Relaxed crystal structures

BaCa2Ti2O7 (I4/mmm), relaxed in r2SCAN+rVV10:
{"group": "I4/mmm", "cell": {"a": 3.902, "c": 19.723}, "sites": [["Ba", "2a", 0, 0, 0], ["Ca", "4e", 0, 0, 0.1856], ["Ti", "4e", 0, 0, 0.3946], ["O", "2b", 0, 0, 0.5], ["O", "4e", 0, 0, 0.2988], ["O", "8g", 0, 0.5, 0.1051]]}

K2SrNb2O7 (I4/mmm), relaxed in r2SCAN+rVV10:
{"group": "I4/mmm", "cell": {"a": 3.981, "c": 21.545}, "sites": [["K", "4e", 0, 0, 0.1922], ["Sr", "2a", 0, 0, 0], ["Nb", "4e", 0, 0, 0.4025], ["O", "2b", 0, 0, 0.5], ["O", "4e", 0, 0, 0.3168], ["O", "8g", 0, 0.5, 0.0885]]}

Na2SrNb2O7 (I4/mmm), relaxed in r2SCAN+rVV10:
{"group": "I4/mmm", "cell": {"a": 3.954, "c": 20.229}, "sites": [["Na", "4e", 0, 0, 0.1939], ["Sr", "2a", 0, 0, 0], ["Nb", "4e", 0, 0, 0.3952], ["O", "2b", 0, 0, 0.5], ["O", "4e", 0, 0, 0.3047], ["O", "8g", 0, 0.5, 0.095]]}

K2SrTa2O7 (I4/mmm), relaxed in r2SCAN+rVV10:
{"group": "I4/mmm", "cell": {"a": 3.97, "c": 21.624}, "sites": [["K", "4e", 0, 0, 0.1935], ["Sr", "2a", 0, 0, 0], ["Ta", "4e", 0, 0, 0.4029], ["O", "2b", 0, 0, 0.5], ["O", "4e", 0, 0, 0.3171], ["O", "8g", 0, 0.5, 0.088]]}

Na2BaTa2O7 (I4/mmm), relaxed in r2SCAN+rVV10:
{"group": "I4/mmm", "cell": {"a": 3.978, "c": 20.509}, "sites": [["Na", "4e", 0, 0, 0.1951], ["Ba", "2a", 0, 0, 0], ["Ta", "4e", 0, 0, 0.3933], ["O", "2b", 0, 0, 0.5], ["O", "4e", 0, 0, 0.3039], ["O", "8g", 0, 0.5, 0.0986]]}

K2BaNb2O7 (I4/mmm), relaxed in r2SCAN+rVV10:
{"group": "I4/mmm", "cell": {"a": 4.015, "c": 21.722}, "sites": [["K", "4e", 0, 0, 0.1923], ["Ba", "2a", 0, 0, 0], ["Nb", "4e", 0, 0, 0.4001], ["O", "2b", 0, 0, 0.5], ["O", "4e", 0, 0, 0.3157], ["O", "8g", 0, 0.5, 0.0925]]}

Rb2BaNb2O7 (I4/mmm), relaxed in r2SCAN+rVV10:
{"group": "I4/mmm", "cell": {"a": 4.037, "c": 22.47}, "sites": [["Rb", "4e", 0, 0, 0.1925], ["Ba", "2a", 0, 0, 0], ["Nb", "4e", 0, 0, 0.4042], ["O", "2b", 0, 0, 0.5], ["O", "4e", 0, 0, 0.3225], ["O", "8g", 0, 0.5, 0.0889]]}
